Relaxed structures: Cmcm NaAlF4(010) on I41/a SrMoO4(001)

3 cells of NaAlF4(010) on 2 of SrMoO4(001), with [001] along [100]; the film is strained by +3.4% and −0.3% in the plane and −0.9% along its normal. The learned potential PET-MAD placed the film on the substrate, for up to three pairs of terminations. DFT then relaxed up to 6 Å on each side of the interface, with the rest of the substrate held and the rest of the film rigid, and the same atoms of each slab alone.

The interface (18 Al, 72 F, 14 Mo, 18 Na, 56 O and 14 Sr atoms), relaxed in r2SCAN+rVV10:
192
Lattice="5.3917 0 0 0 10.7834 0 0 0 56" pbc="T T F"
O 4.553 1.185 7.294
O 0.833 4.214 7.291
O 4.553 6.576 7.294
O 0.833 9.606 7.291
Mo 5.388 0.002 8.28
Sr 2.691 2.696 8.261
Mo 5.388 5.394 8.28
Sr 2.691 8.088 8.261
O 1.288 0.849 9.202
O 4.1 4.542 9.2
O 1.288 6.241 9.202
O 4.1 9.933 9.2
O 4.12 1.903 10.219
O 1.27 3.488 10.22
O 4.12 7.295 10.219
O 1.27 8.88 10.22
Sr 2.694 0 11.187
Mo 5.391 2.695 11.178
Sr 2.694 5.392 11.187
Mo 5.391 8.087 11.178
O 0.76 1.437 12.166
O 4.63 3.954 12.166
O 0.76 6.829 12.166
O 4.63 9.346 12.166
O 3.457 1.424 13.188
O 1.934 3.968 13.188
O 3.457 6.816 13.188
O 1.934 9.359 13.188
Sr 0 0 14.168
Mo 2.696 2.696 14.168
Sr 0 5.392 14.168
Mo 2.696 8.088 14.168
O 1.424 1.934 15.148
O 3.968 3.457 15.148
O 1.424 7.326 15.148
O 3.968 8.849 15.148
O 3.968 0.761 16.161
O 1.424 4.63 16.161
O 3.968 6.153 16.161
O 1.424 10.022 16.161
Mo 2.696 0 17.141
Sr 0 2.696 17.141
Mo 2.696 5.392 17.141
Sr 0 8.088 17.141
O 1.934 1.272 18.121
O 3.457 4.12 18.121
O 1.934 6.663 18.121
O 3.457 9.511 18.121
O 4.63 1.272 19.134
O 0.761 4.12 19.134
O 4.63 6.663 19.134
O 0.761 9.512 19.134
Mo 0 0 20.114
Sr 2.696 2.696 20.114
Mo 0 5.392 20.114
Sr 2.696 8.088 20.114
O 1.272 0.761 21.094
O 4.12 4.63 21.094
O 1.272 6.153 21.094
O 4.12 10.022 21.094
O 4.155 7.312 22.11
O 1.24 8.866 22.111
O 4.167 1.947 22.153
O 1.228 3.444 22.152
Sr 2.717 0.036 23.067
Sr 2.678 5.358 23.064
Mo 0.001 8.089 23.108
Mo 0.002 2.696 23.189
O 0.848 1.416 24.109
O 4.551 3.98 24.105
O 0.834 6.858 24.094
O 4.567 9.323 24.096
O 3.689 1.482 25.002
O 1.712 3.917 25.003
O 3.542 6.745 24.96
O 1.862 9.44 24.973
Mo 2.704 8.089 25.807
Mo 2.701 2.7 25.877
Sr 5.367 5.48 26.123
Sr 0.038 10.703 26.135
O 1.692 1.696 26.906
O 3.716 3.704 26.901
O 1.525 7.367 26.874
O 3.89 8.802 26.877
F 4.359 6.254 28.839
F 1.213 9.948 28.862
Na 2.781 8.116 28.959
Na 2.521 1.034 29.071
Na 3 4.433 29.079
F 4.191 2.49 29.206
F 1.331 2.991 29.189
F 1.478 6.099 29.239
F 4.098 10.183 29.183
F 0.041 8.125 30.198
Al 0.066 6.302 30.26
Al 0.081 9.947 30.252
Al 0.074 2.733 30.369
F 0.368 0.938 30.475
F 5.193 4.528 30.498
F 3.97 6.446 31.413
F 1.539 9.794 31.432
F 4.141 2.61 31.639
F 1.417 2.845 31.621
F 4.233 9.917 31.626
F 1.274 6.362 31.656
F 2.692 0.918 32.703
F 2.841 4.548 32.7
Al 2.77 2.733 32.829
Al 2.75 6.34 32.805
F 2.777 8.127 32.783
Al 2.783 9.913 32.806
F 1.508 2.735 34.075
F 4.026 2.735 34.077
F 1.508 6.329 34.075
F 4.026 6.33 34.077
F 1.508 9.924 34.075
F 4.026 9.924 34.077
Na 0.072 0.938 34.411
Na 0.072 4.532 34.411
Na 0.072 8.127 34.411
Na 2.768 2.734 36.042
Na 2.768 6.329 36.042
Na 2.768 9.923 36.042
F 1.33 0.935 36.377
F 4.203 0.938 36.38
F 1.33 4.529 36.377
F 4.203 4.532 36.38
F 1.33 8.124 36.377
F 4.203 8.127 36.38
Al 0.072 0.937 37.639
Al 0.072 4.531 37.639
Al 0.072 8.126 37.639
F 0.071 2.734 37.719
F 0.071 6.329 37.719
F 0.071 9.923 37.719
F 1.422 0.941 38.884
F 4.119 0.939 38.888
F 1.422 4.535 38.884
F 4.119 4.534 38.888
F 1.422 8.129 38.884
F 4.119 8.128 38.888
F 2.768 2.737 40.049
F 2.768 6.332 40.049
F 2.768 9.926 40.049
Al 2.768 0.94 40.131
Al 2.768 4.534 40.131
Al 2.768 8.129 40.131
F 1.508 0.938 41.391
F 4.026 0.938 41.393
F 1.508 4.532 41.391
F 4.026 4.532 41.393
F 1.508 8.127 41.391
F 4.026 8.127 41.393
Na 0.072 2.735 41.727
Na 0.072 6.33 41.727
Na 0.072 9.924 41.727
Na 2.768 0.937 43.358
Na 2.768 4.532 43.358
Na 2.768 8.126 43.358
F 1.33 2.732 43.692
F 4.203 2.735 43.696
F 1.33 6.327 43.692
F 4.203 6.33 43.696
F 1.33 9.921 43.692
F 4.203 9.924 43.696
F 0.072 0.936 45.038
Al 0.073 2.733 44.953
F 0.072 4.531 45.038
Al 0.073 6.328 44.953
F 0.072 8.125 45.038
Al 0.073 9.922 44.953
F 1.422 2.733 46.203
F 4.119 2.733 46.209
F 1.422 6.328 46.203
F 4.119 6.327 46.209
F 1.422 9.922 46.203
F 4.119 9.921 46.209
F 2.768 0.935 47.376
F 2.768 4.529 47.376
F 2.768 8.124 47.376
Al 2.768 2.732 47.494
Al 2.768 6.327 47.494
Al 2.768 9.921 47.494
Na 0.072 0.937 48.663
F 1.472 2.733 48.689
F 4.06 2.733 48.695
Na 0.072 4.532 48.663
F 1.472 6.328 48.689
F 4.06 6.328 48.695
Na 0.072 8.126 48.663
F 1.472 9.922 48.689
F 4.06 9.922 48.695

The strained slab of Cmcm NaAlF4(010) alone (18 Al, 72 F and 18 Na atoms), relaxed in r2SCAN+rVV10:
108
Lattice="5.3917 0 0 0 10.7834 0 0 0 33.6" pbc="T T F"
Na 2.77 0.94 7.021
F 1.368 2.736 6.991
F 4.17 2.736 6.995
Na 2.77 4.534 7.021
F 1.367 6.331 6.991
F 4.171 6.33 6.995
Na 2.77 8.129 7.021
F 1.367 9.925 6.991
F 4.171 9.925 6.995
Al 0.075 2.736 8.191
Al 0.075 6.331 8.191
Al 0.075 9.925 8.191
F 0.073 0.939 8.309
F 0.074 4.534 8.309
F 0.073 8.128 8.309
F 1.426 2.738 9.475
F 4.12 2.738 9.481
F 1.425 6.332 9.477
F 4.121 6.334 9.482
F 1.425 9.926 9.476
F 4.12 9.927 9.481
F 2.77 0.94 10.647
F 2.769 4.535 10.647
F 2.77 8.129 10.647
Al 2.771 2.737 10.731
Al 2.771 6.332 10.732
Al 2.771 9.926 10.732
F 1.511 2.736 11.99
F 4.029 2.737 11.992
F 1.511 6.331 11.99
F 4.029 6.331 11.992
F 1.511 9.925 11.99
F 4.029 9.926 11.992
Na 0.075 0.939 12.325
Na 0.075 4.534 12.325
Na 0.075 8.128 12.325
Na 2.77 2.736 13.957
Na 2.77 6.33 13.957
Na 2.77 9.925 13.957
F 1.332 0.936 14.291
F 4.206 0.94 14.294
F 1.332 4.531 14.291
F 4.206 4.534 14.294
F 1.332 8.125 14.291
F 4.206 8.129 14.294
Al 0.074 0.938 15.554
F 0.073 2.736 15.634
Al 0.074 4.533 15.554
F 0.073 6.33 15.634
Al 0.074 8.127 15.554
F 0.073 9.925 15.634
F 1.424 0.942 16.798
F 4.121 0.941 16.803
F 1.424 4.536 16.798
F 4.121 4.535 16.803
F 1.424 8.131 16.798
F 4.121 8.13 16.803
Al 2.771 0.941 18.046
F 2.771 2.739 17.963
Al 2.771 4.536 18.046
F 2.771 6.333 17.963
Al 2.771 8.13 18.046
F 2.771 9.928 17.963
F 1.511 0.939 19.305
F 4.029 0.94 19.308
F 1.511 4.534 19.305
F 4.029 4.534 19.308
F 1.511 8.128 19.305
F 4.029 8.129 19.308
Na 0.075 2.737 19.641
Na 0.075 6.331 19.641
Na 0.075 9.926 19.641
Na 2.77 0.939 21.273
Na 2.77 4.533 21.273
Na 2.77 8.127 21.273
F 1.332 2.734 21.607
F 4.206 2.737 21.61
F 1.332 6.328 21.607
F 4.206 6.331 21.61
F 1.332 9.923 21.607
F 4.206 9.926 21.61
Al 0.075 2.735 22.867
Al 0.075 6.329 22.867
Al 0.075 9.924 22.867
F 0.074 0.938 22.952
F 0.074 4.532 22.952
F 0.074 8.127 22.952
F 1.424 2.735 24.117
F 4.122 2.734 24.124
F 1.424 6.33 24.117
F 4.122 6.329 24.124
F 1.424 9.924 24.117
F 4.122 9.923 24.124
F 2.77 0.936 25.291
F 2.77 4.531 25.291
F 2.77 8.125 25.291
Al 2.77 2.734 25.408
Al 2.77 6.328 25.408
Al 2.77 9.922 25.408
Na 0.074 0.939 26.578
F 1.474 2.735 26.604
F 4.062 2.735 26.609
Na 0.074 4.533 26.578
F 1.474 6.329 26.604
F 4.062 6.329 26.609
Na 0.074 8.127 26.578
F 1.474 9.924 26.604
F 4.062 9.924 26.609
